Relaxed surfaces of Ba2Cu2O3 (C2/m)

Miller indices refer to the conventional cell with roughly a = 13.5 Å, b = 4.1 Å, c = 5.6 Å, beta = 103.2°. A slab's termination, or an adsorbate's site, needn't be the most stable one. Unless it was free, the lattice is the bulk crystal's, which may come from another functional.

A (111) slab (8 Ba, 8 Cu and 12 O atoms), relaxed in r2SCAN:
28
Lattice="6.9116 0 0 -0.0182 6.9742 0 0 0 26.4692" pbc="T T F"
O 2.217 1.399 8.095
Cu 3.323 0.07 8.366
Ba 6.74 0.768 8.454
Ba 2.385 3.726 8.892
O 4.416 5.718 8.891
Cu 5.679 4.445 9.028
O 6.829 3.129 9.296
O 6.788 0.305 10.958
Cu 0.94 5.92 11.276
Ba 4.301 6.547 11.493
O 2.061 4.532 11.599
Ba 6.817 2.658 11.896
Cu 3.271 3.273 12.078
O 4.389 1.966 12.424
O 4.307 6.004 14.045
Cu 5.425 4.696 14.391
Ba 1.879 5.312 14.573
O 6.635 3.438 14.87
Ba 4.395 1.423 14.977
Cu 0.845 2.05 15.193
O 1.926 0.691 15.512
O 1.867 4.841 17.173
Cu 3.017 3.525 17.441
O 4.28 2.251 17.578
Ba 6.311 4.244 17.577
Ba 1.974 0.228 18.015
Cu 5.391 0.925 18.103
O 6.479 6.571 18.374

A (001) slab (6 Ba, 6 Cu and 9 O atoms), relaxed in r2SCAN:
21
Lattice="4.0732 0 0 2.0366 6.6702 0 0 0 31.1388" pbc="T T F"
Ba 2.037 4.402 8.404
O 4.073 3.036 8.853
Cu 4.073 1.268 9.242
O 2.037 6.264 9.822
Cu 4.073 3.346 10.692
Ba 4.073 6.541 11.728
O 4.073 3.966 12.331
O 2.037 6.395 13.362
Ba 2.037 3.911 13.928
Cu 4.073 1.105 14.449
O 4.073 2.525 15.569
Cu 4.073 3.945 16.689
Ba 2.037 1.138 17.211
O 4.073 5.325 17.777
O 4.073 1.083 18.808
Ba 2.037 5.179 19.411
Cu 4.073 1.704 20.447
O 4.073 5.456 21.317
Cu 4.073 3.782 21.897
O 4.073 2.014 22.286
Ba 2.037 0.648 22.735

A (110) slab (8 Ba, 8 Cu and 12 O atoms), relaxed in r2SCAN:
28
Lattice="5.5838 0 0 -1.5081 6.8092 0 0 0 30.3045" pbc="T T F"
Ba 1.188 0.872 8.06
O 0.892 3.1 8.785
Cu -0.251 4.404 9.059
O 4.193 5.76 9.481
Cu 2.621 6.621 9.647
O 2.746 0.871 9.913
Ba 2.699 3.34 10.634
Ba -0.276 6.637 11.851
O 1.308 2.273 12.541
Cu -0.074 3.322 12.856
O 4.075 4.369 13.185
Cu 2.635 5.403 13.53
O 1.3 6.484 13.905
Ba 2.838 2.118 14.62
Ba -0.27 5.409 15.684
O 1.267 1.043 16.4
Cu -0.068 2.124 16.774
O 4.076 3.158 17.12
Cu 2.642 4.205 17.449
O 1.259 5.254 17.763
Ba 2.843 0.89 18.454
Ba -0.131 4.187 19.67
O -0.179 6.656 20.391
Cu -0.053 0.906 20.658
O 3.959 1.767 20.824
Cu 2.818 3.123 21.245
O 1.675 4.427 21.52
Ba 1.379 6.655 22.245

A (201) slab (8 Ba, 8 Cu and 12 O atoms), relaxed in r2SCAN with the first 12 atoms held:
28
Lattice="4.0732 0 0 2.0366 9.6183 0 0 0 30.4196" pbc="T T F"
O 4.073 8.793 13.06
Cu 2.037 0.931 13.152
O 2.037 2.733 13.324
Cu 2.037 4.534 13.496
O 2.037 6.291 13.588
Ba 4.073 7.116 14.976
Ba 4.073 2.467 15.444
O 2.037 3.292 16.832
Cu 2.037 5.049 16.924
O 2.037 6.85 17.096
Cu 2.037 8.652 17.268
O 4.073 0.79 17.36
Ba 2.037 3.87 8.062
O 4.073 4.665 9.147
Cu 4.073 6.464 9.319
Cu 2.037 0.351 9.653
O 2.037 2.16 9.725
O 4.073 8.174 9.83
Ba 4.073 2.879 11.229
Ba 2.037 7.963 11.622
Ba 2.037 1.62 18.798
Ba 4.073 6.704 19.19
O 4.073 1.409 20.59
O 2.037 7.423 20.694
Cu 2.037 9.232 20.767
Cu 4.073 3.119 21.1
O 4.073 4.918 21.272
Ba 2.037 5.713 22.358
